Relaxed structures from a DFT study of the step O-H* + (O)2HfCl2* → (O)3HfCl* + HCl (earlier: HfCl4 binds at O-H and loses Cl as HCl, then the grafted group loses Cl as HCl to another O-H) on amorphous SiO2 with 4.1 OH per nm²

They can include metastable forms, forms that only their symmetry keeps from distorting, and reference structures, such as a clean host or a free molecule. Many lattices were held, and may come from another functional. Learned potentials proposed many of the starting structures, and made any amorphous part.

A slab (2 Cl, 10 H, 1 Hf, 60 O and 29 Si atoms), relaxed in r2SCAN+rVV10 with the first 34 atoms held:
102
Lattice="12.0481 0 0 -0.1842 12.0409 0 0 0 23" pbc="T T F"
H 6.495 8.504 4.75
H 5.891 4.253 4.939
H 1.397 2.37 4.971
H 11.44 11.547 4.986
O 0.269 11.59 5.368
O 0.771 2.226 5.683
O 8.161 3.645 5.842
H 10.634 4.226 5.962
Si 6.606 3.958 6.186
Si 6.571 8.685 6.199
Si 0.771 0.764 6.404
O 7.192 10.182 6.494
H 2.94 4.14 6.634
Si 9.444 3.98 6.777
O 7.549 7.546 6.842
O 5.076 8.57 6.836
O 5.941 2.668 6.898
O 2.237 0.405 6.96
O 6.488 5.182 7.231
O 9.145 0.083 7.454
O 11.695 0.874 7.534
O 9.067 5.368 7.56
O 3.884 10.753 7.625
O 9.703 2.679 7.701
Si 7.654 6.183 7.718
Si 7.948 10.878 7.75
Si 3.326 0.06 8.096
Si 10.2 1.178 8.051
Si 4.285 9.267 8.062
O 8.806 9.659 8.397
O 2.968 8.441 8.585
O 6.863 11.426 8.851
O 5.329 9.28 9.312
O 2.308 11.819 9.435
Si 3.008 4.293 8.087
O 2.978 5.888 8.247
O 4.475 1.168 8.418
Si 5.373 2.522 8.431
O 4.386 3.756 8.737
O 1.81 3.571 8.917
O 7.301 6.414 9.279
Si 2.841 7.03 9.351
O 10.379 1.082 9.648
O 6.523 2.656 9.599
Si 9.218 9.463 9.951
O 1.413 6.798 10.098
O 10.743 9.903 10.174
O 11.74 3.264 10.344
Si 1.308 3.292 10.435
O 4.128 7.05 10.353
O 9.008 7.947 10.432
O 9.083 3.183 10.534
Si 7.141 11.499 10.461
O 8.013 0.877 10.712
Si 10.472 2.327 10.683
Si 7.649 7.101 10.69
Si 4.966 8.42 10.671
Si 7.646 2.44 10.765
O 8.222 10.372 10.844
Si 2.016 0.268 10.893
O 1.949 1.897 10.987
O 0.353 11.727 11.086
O 6.424 8.037 11.217
O 1.709 4.548 11.417
Si 11.509 10.456 11.48
O 5.928 11.408 11.539
Si 1.196 6.09 11.551
O 4.012 9.289 11.636
O 7.914 6.088 11.909
O 0.348 9.212 12.015
O 2.765 11.626 12.028
O 10.737 1.738 12.163
O 11.727 6.086 12.176
O 7.266 2.707 12.326
O 2.002 7.098 12.552
O 10.442 11.041 12.551
Si 3.389 10.302 12.734
Si 1.225 8.42 13.133
Si 10.399 0.496 13.158
Si 5.969 11.37 13.198
O 8.805 0.65 13.416
Si 8.171 6.634 13.435
O 9.673 7.319 13.407
Si 7.62 1.761 13.625
Si 11.124 6.686 13.577
H 8.024 10.631 13.587
O 2.315 9.486 13.651
O 7.116 10.326 13.699
O 4.566 10.785 13.713
O 6.324 0.809 13.83
H 7.071 8.602 13.83
O 7.082 7.643 14.008
O 0.136 7.776 14.173
O 8.235 5.357 14.387
O 11.323 0.521 14.466
O 10.912 5.429 14.673
O 8.074 2.643 14.889
H 11.705 4.978 15.005
H 11.337 1.293 15.051
Hf 9.109 4.135 15.567
Cl 11.188 3.039 16.261
Cl 8.252 4.73 17.627

A slab (2 Cl, 10 H, 1 Hf, 60 O and 29 Si atoms), relaxed in rev-vdW-DF2 with the first 34 atoms held:
102
Lattice="12.0481 0 0 -0.1842 12.0409 0 0 0 23" pbc="T T F"
H 6.495 8.504 4.75
H 5.891 4.253 4.939
H 1.397 2.37 4.971
H 11.44 11.547 4.986
O 0.269 11.59 5.368
O 0.771 2.226 5.683
O 8.161 3.645 5.842
H 10.634 4.226 5.962
Si 6.606 3.958 6.186
Si 6.571 8.685 6.199
Si 0.771 0.764 6.404
O 7.192 10.182 6.494
H 2.94 4.14 6.634
Si 9.444 3.98 6.777
O 7.549 7.546 6.842
O 5.076 8.57 6.836
O 5.941 2.668 6.898
O 2.237 0.405 6.96
O 6.488 5.182 7.231
O 9.145 0.083 7.454
O 11.695 0.874 7.534
O 9.067 5.368 7.56
O 3.884 10.753 7.625
O 9.703 2.679 7.701
Si 7.654 6.183 7.718
Si 7.948 10.878 7.75
Si 3.326 0.06 8.096
Si 10.2 1.178 8.051
Si 4.285 9.267 8.062
O 8.806 9.659 8.397
O 2.968 8.441 8.585
O 6.863 11.426 8.851
O 5.329 9.28 9.312
O 2.308 11.819 9.435
Si 2.992 4.291 8.089
O 2.911 5.895 8.238
O 4.479 1.173 8.437
Si 5.374 2.539 8.448
O 4.389 3.788 8.758
O 1.797 3.537 8.915
O 7.291 6.399 9.293
Si 2.819 7.031 9.369
O 6.521 2.68 9.629
O 10.377 1.079 9.663
Si 9.232 9.45 9.958
O 1.388 6.827 10.145
O 10.768 9.898 10.175
O 11.739 3.284 10.369
O 4.132 7.02 10.357
O 9.036 7.921 10.446
Si 1.317 3.29 10.457
Si 7.139 11.492 10.477
O 9.081 3.208 10.568
Si 10.471 2.332 10.71
Si 7.657 7.082 10.713
Si 4.965 8.408 10.68
O 8.008 0.881 10.755
Si 7.638 2.455 10.811
Si 2.039 0.263 10.916
O 8.231 10.361 10.865
O 1.976 1.9 11.028
O 0.365 11.726 11.124
O 6.433 8.041 11.242
O 1.736 4.55 11.442
Si 11.517 10.442 11.51
Si 1.192 6.09 11.602
O 5.919 11.385 11.566
O 3.987 9.261 11.655
O 7.906 6.062 11.948
O 0.349 9.182 12.048
O 2.8 11.632 12.061
O 10.751 1.744 12.2
O 11.713 6.067 12.237
O 7.26 2.729 12.385
O 2.012 7.079 12.628
O 10.437 11.024 12.59
Si 3.397 10.287 12.777
Si 10.416 0.494 13.204
Si 1.222 8.412 13.2
Si 5.987 11.349 13.238
O 8.812 0.648 13.476
Si 8.136 6.622 13.489
O 9.646 7.325 13.474
Si 11.106 6.679 13.648
H 8.069 10.626 13.63
Si 7.615 1.764 13.687
O 2.308 9.496 13.72
O 7.154 10.308 13.743
O 4.589 10.736 13.77
O 6.311 0.801 13.879
H 7.055 8.605 13.897
O 7.024 7.629 14.056
O 0.124 7.776 14.255
O 11.362 0.511 14.513
O 8.206 5.338 14.454
O 10.892 5.416 14.758
O 8.057 2.63 14.98
H 11.367 1.29 15.11
H 11.692 4.955 15.093
Hf 9.092 4.133 15.656
Cl 11.184 3.026 16.342
Cl 8.238 4.743 17.723

A slab (2 Cl, 10 H, 1 Hf, 60 O and 29 Si atoms), relaxed in PBEsol with the first 34 atoms held:
102
Lattice="12.0481 0 0 -0.1842 12.0409 0 0 0 23" pbc="T T F"
H 6.495 8.504 4.75
H 5.891 4.253 4.939
H 1.397 2.37 4.971
H 11.44 11.547 4.986
O 0.269 11.59 5.368
O 0.771 2.226 5.683
O 8.161 3.645 5.842
H 10.634 4.226 5.962
Si 6.606 3.958 6.186
Si 6.571 8.685 6.199
Si 0.771 0.764 6.404
O 7.192 10.182 6.494
H 2.94 4.14 6.634
Si 9.444 3.98 6.777
O 7.549 7.546 6.842
O 5.076 8.57 6.836
O 5.941 2.668 6.898
O 2.237 0.405 6.96
O 6.488 5.182 7.231
O 9.145 0.083 7.454
O 11.695 0.874 7.534
O 9.067 5.368 7.56
O 3.884 10.753 7.625
O 9.703 2.679 7.701
Si 7.654 6.183 7.718
Si 7.948 10.878 7.75
Si 3.326 0.06 8.096
Si 10.2 1.178 8.051
Si 4.285 9.267 8.062
O 8.806 9.659 8.397
O 2.968 8.441 8.585
O 6.863 11.426 8.851
O 5.329 9.28 9.312
O 2.308 11.819 9.435
Si 2.997 4.291 8.098
O 2.934 5.894 8.24
O 4.476 1.173 8.419
Si 5.372 2.533 8.439
O 4.391 3.779 8.759
O 1.8 3.552 8.927
O 7.305 6.393 9.294
Si 2.828 7.03 9.367
O 6.519 2.658 9.615
O 10.387 1.078 9.657
Si 9.221 9.456 9.96
O 1.396 6.813 10.132
O 10.753 9.899 10.197
O 11.739 3.28 10.377
O 4.127 7.028 10.364
O 9.029 7.927 10.436
O 9.081 3.2 10.541
Si 1.314 3.291 10.462
Si 7.139 11.49 10.473
O 8.024 0.872 10.738
Si 10.468 2.328 10.7
Si 7.657 7.089 10.711
Si 4.962 8.411 10.674
Si 7.646 2.441 10.782
Si 2.027 0.262 10.909
O 8.218 10.355 10.868
O 1.962 1.895 11.022
O 0.358 11.719 11.112
O 6.425 8.033 11.231
O 1.738 4.545 11.445
Si 11.508 10.447 11.523
Si 1.209 6.089 11.593
O 5.919 11.404 11.561
O 4.003 9.272 11.656
O 7.921 6.094 11.96
O 0.335 9.188 12.066
O 2.783 11.628 12.051
O 10.726 1.748 12.192
O 11.739 6.063 12.235
O 7.26 2.725 12.347
O 2.03 7.089 12.601
O 10.447 11.04 12.609
Si 3.394 10.293 12.764
Si 10.403 0.508 13.205
Si 1.232 8.407 13.187
Si 5.969 11.381 13.228
O 8.793 0.637 13.468
Si 8.168 6.685 13.484
O 9.692 7.34 13.457
Si 11.136 6.674 13.641
Si 7.612 1.775 13.652
O 2.318 9.489 13.705
H 8.031 10.771 13.722
O 7.141 10.364 13.757
O 4.571 10.772 13.758
O 6.298 0.833 13.864
H 7.13 8.714 13.87
O 7.092 7.733 14.028
O 0.162 7.753 14.256
O 11.319 0.561 14.526
O 8.196 5.42 14.478
O 10.881 5.414 14.736
O 8.07 2.672 14.914
H 11.307 1.359 15.105
H 11.652 4.9 15.077
Hf 9.086 4.168 15.611
Cl 11.181 3.061 16.287
Cl 8.247 4.687 17.694

A slab (1 Cl, 9 H, 1 Hf, 60 O and 29 Si atoms), relaxed in r2SCAN+rVV10 with the first 34 atoms held:
100
Lattice="12.0481 0 0 -0.1842 12.0409 0 0 0 23" pbc="T T F"
H 6.495 8.504 4.75
H 5.891 4.253 4.939
H 1.397 2.37 4.971
H 11.44 11.547 4.986
O 0.269 11.59 5.368
O 0.771 2.226 5.683
O 8.161 3.645 5.842
H 10.634 4.226 5.962
Si 6.606 3.958 6.186
Si 6.571 8.685 6.199
Si 0.771 0.764 6.404
O 7.192 10.182 6.494
H 2.94 4.14 6.634
Si 9.444 3.98 6.777
O 7.549 7.546 6.842
O 5.076 8.57 6.836
O 5.941 2.668 6.898
O 2.237 0.405 6.96
O 6.488 5.182 7.231
O 9.145 0.083 7.454
O 11.695 0.874 7.534
O 9.067 5.368 7.56
O 3.884 10.753 7.625
O 9.703 2.679 7.701
Si 7.654 6.183 7.718
Si 7.948 10.878 7.75
Si 3.326 0.06 8.096
Si 10.2 1.178 8.051
Si 4.285 9.267 8.062
O 8.806 9.659 8.397
O 2.968 8.441 8.585
O 6.863 11.426 8.851
O 5.329 9.28 9.312
O 2.308 11.819 9.435
Si 3.008 4.295 8.079
O 3.003 5.889 8.226
O 4.474 1.167 8.417
Si 5.361 2.526 8.417
O 4.379 3.754 8.737
O 1.808 3.563 8.894
O 7.324 6.39 9.295
Si 2.844 7.025 9.334
O 6.531 2.683 9.548
O 10.392 1.099 9.647
O 1.404 6.788 10.04
Si 9.182 9.47 9.972
O 11.746 3.287 10.319
O 10.685 9.94 10.265
Si 1.314 3.295 10.416
O 4.117 7.053 10.352
O 9.085 3.216 10.507
O 8.987 7.953 10.451
Si 7.126 11.531 10.459
O 8.03 0.904 10.631
Si 10.475 2.364 10.656
Si 7.649 2.46 10.699
Si 7.646 7.078 10.717
Si 4.963 8.416 10.671
Si 1.996 0.262 10.886
O 8.177 10.38 10.863
O 1.936 1.892 10.977
O 0.329 11.73 11.065
O 6.413 8.017 11.215
O 1.728 4.552 11.38
Si 1.184 6.087 11.496
Si 11.504 10.474 11.544
O 5.913 11.509 11.546
O 4.042 9.302 11.653
O 7.904 6.107 11.982
O 2.711 11.596 12.033
O 10.727 1.794 12.149
O 11.707 6.111 12.056
O 0.324 9.225 12.076
O 7.208 2.716 12.239
O 2.005 7.091 12.487
Si 3.365 10.287 12.745
O 10.543 11.113 12.701
Si 10.342 0.589 13.149
Si 1.207 8.36 13.142
O 8.727 0.607 13.248
Si 5.92 11.456 13.205
O 9.706 7.295 13.434
Si 7.623 1.795 13.531
Si 11.131 6.532 13.542
Si 8.169 6.726 13.491
H 7.964 10.72 13.531
O 2.313 9.432 13.658
O 7.066 10.411 13.708
O 4.52 10.856 13.713
H 7.084 8.747 13.779
O 6.311 0.892 13.856
O 7.107 7.794 13.992
O 0.15 7.637 14.158
O 10.906 5.172 14.407
O 11.058 1.002 14.547
O 8.094 5.522 14.571
O 8.3 2.703 14.662
H 11.167 0.338 15.23
Hf 9.348 4.268 15.224
Cl 9.474 4.381 17.546

A slab (1 Cl, 9 H, 1 Hf, 60 O and 29 Si atoms), relaxed in rev-vdW-DF2 with the first 34 atoms held:
100
Lattice="12.0481 0 0 -0.1842 12.0409 0 0 0 23" pbc="T T F"
H 6.495 8.504 4.75
H 5.891 4.253 4.939
H 1.397 2.37 4.971
H 11.44 11.547 4.986
O 0.269 11.59 5.368
O 0.771 2.226 5.683
O 8.161 3.645 5.842
H 10.634 4.226 5.962
Si 6.606 3.958 6.186
Si 6.571 8.685 6.199
Si 0.771 0.764 6.404
O 7.192 10.182 6.494
H 2.94 4.14 6.634
Si 9.444 3.98 6.777
O 7.549 7.546 6.842
O 5.076 8.57 6.836
O 5.941 2.668 6.898
O 2.237 0.405 6.96
O 6.488 5.182 7.231
O 9.145 0.083 7.454
O 11.695 0.874 7.534
O 9.067 5.368 7.56
O 3.884 10.753 7.625
O 9.703 2.679 7.701
Si 7.654 6.183 7.718
Si 7.948 10.878 7.75
Si 3.326 0.06 8.096
Si 10.2 1.178 8.051
Si 4.285 9.267 8.062
O 8.806 9.659 8.397
O 2.968 8.441 8.585
O 6.863 11.426 8.851
O 5.329 9.28 9.312
O 2.308 11.819 9.435
Si 2.991 4.291 8.081
O 2.931 5.896 8.22
O 4.479 1.172 8.438
Si 5.364 2.542 8.435
O 4.382 3.788 8.757
O 1.798 3.524 8.892
O 7.312 6.373 9.309
Si 2.819 7.026 9.353
O 6.531 2.71 9.581
O 10.391 1.093 9.662
Si 9.196 9.456 9.978
O 1.377 6.82 10.094
O 11.746 3.306 10.342
O 10.714 9.927 10.258
Si 1.324 3.291 10.439
O 4.12 7.025 10.358
O 9.088 3.238 10.542
O 9.014 7.926 10.465
Si 7.124 11.523 10.475
O 8.024 0.908 10.679
Si 10.478 2.364 10.684
Si 7.644 2.478 10.748
Si 7.652 7.061 10.74
Si 4.96 8.405 10.681
Si 2.017 0.257 10.909
O 8.188 10.37 10.884
O 1.962 1.894 11.02
O 0.338 11.727 11.102
O 6.422 8.025 11.239
O 1.756 4.553 11.405
Si 1.179 6.085 11.552
Si 11.515 10.452 11.568
O 5.902 11.486 11.572
O 4.017 9.276 11.676
O 7.89 6.084 12.02
O 11.692 6.088 12.125
O 0.333 9.189 12.103
O 2.742 11.602 12.069
O 10.753 1.791 12.185
O 7.216 2.745 12.304
O 2.016 7.067 12.57
O 10.537 11.08 12.735
Si 3.371 10.272 12.79
Si 10.374 0.577 13.194
Si 1.205 8.348 13.214
Si 5.937 11.441 13.244
O 8.747 0.611 13.315
Si 8.125 6.721 13.543
O 9.675 7.3 13.501
Si 7.63 1.803 13.598
Si 11.107 6.525 13.618
H 8.009 10.74 13.586
O 2.306 9.44 13.732
H 7.07 8.762 13.842
O 7.107 10.405 13.753
O 4.541 10.817 13.772
O 6.304 0.89 13.903
O 7.043 7.792 14.035
O 0.132 7.64 14.242
O 10.875 5.165 14.506
O 11.129 0.97 14.591
O 8.037 5.515 14.639
O 8.293 2.696 14.765
H 11.276 0.277 15.253
Hf 9.303 4.288 15.34
Cl 9.383 4.453 17.671

A slab (1 Cl, 9 H, 1 Hf, 60 O and 29 Si atoms), relaxed in PBEsol with the first 34 atoms held:
100
Lattice="12.0481 0 0 -0.1842 12.0409 0 0 0 23" pbc="T T F"
H 6.495 8.504 4.75
H 5.891 4.253 4.939
H 1.397 2.37 4.971
H 11.44 11.547 4.986
O 0.269 11.59 5.368
O 0.771 2.226 5.683
O 8.161 3.645 5.842
H 10.634 4.226 5.962
Si 6.606 3.958 6.186
Si 6.571 8.685 6.199
Si 0.771 0.764 6.404
O 7.192 10.182 6.494
H 2.94 4.14 6.634
Si 9.444 3.98 6.777
O 7.549 7.546 6.842
O 5.076 8.57 6.836
O 5.941 2.668 6.898
O 2.237 0.405 6.96
O 6.488 5.182 7.231
O 9.145 0.083 7.454
O 11.695 0.874 7.534
O 9.067 5.368 7.56
O 3.884 10.753 7.625
O 9.703 2.679 7.701
Si 7.654 6.183 7.718
Si 7.948 10.878 7.75
Si 3.326 0.06 8.096
Si 10.2 1.178 8.051
Si 4.285 9.267 8.062
O 8.806 9.659 8.397
O 2.968 8.441 8.585
O 6.863 11.426 8.851
O 5.329 9.28 9.312
O 2.308 11.819 9.435
Si 3 4.291 8.091
O 2.958 5.896 8.223
O 4.476 1.171 8.419
Si 5.364 2.535 8.428
O 4.389 3.778 8.76
O 1.804 3.542 8.908
O 7.323 6.373 9.307
Si 2.828 7.026 9.353
O 6.529 2.673 9.576
O 10.399 1.088 9.656
Si 9.187 9.46 9.978
O 1.387 6.803 10.085
O 11.747 3.298 10.349
O 10.701 9.927 10.273
Si 1.322 3.292 10.446
O 4.116 7.033 10.366
O 9.087 3.225 10.513
O 9.01 7.931 10.452
Si 7.124 11.516 10.473
O 8.045 0.89 10.681
Si 10.475 2.357 10.673
Si 7.654 2.455 10.73
Si 7.652 7.071 10.733
Si 4.958 8.41 10.676
Si 2.007 0.255 10.902
O 8.174 10.358 10.884
O 1.951 1.889 11.015
O 0.333 11.721 11.092
O 6.415 8.017 11.229
O 1.755 4.547 11.414
Si 1.195 6.084 11.548
Si 11.507 10.456 11.574
O 5.902 11.497 11.566
O 4.034 9.287 11.676
O 7.906 6.112 12.021
O 11.716 6.082 12.131
O 0.323 9.198 12.115
O 2.73 11.598 12.058
O 10.727 1.792 12.176
O 7.228 2.737 12.279
O 2.032 7.078 12.549
O 10.538 11.092 12.736
Si 3.372 10.28 12.778
Si 10.373 0.583 13.193
Si 1.214 8.348 13.198
Si 5.924 11.466 13.234
O 8.748 0.606 13.349
Si 8.161 6.773 13.526
O 9.717 7.319 13.48
Si 7.634 1.813 13.581
Si 11.133 6.529 13.616
O 2.317 9.437 13.715
H 7.98 10.881 13.667
H 7.144 8.852 13.823
O 7.101 10.453 13.764
O 4.528 10.848 13.76
O 6.3 0.915 13.886
O 7.114 7.874 14.005
O 0.164 7.632 14.24
O 10.874 5.181 14.508
O 11.141 0.984 14.574
O 8.046 5.578 14.631
O 8.286 2.739 14.725
H 11.302 0.289 15.232
Hf 9.285 4.326 15.311
Cl 9.35 4.459 17.631
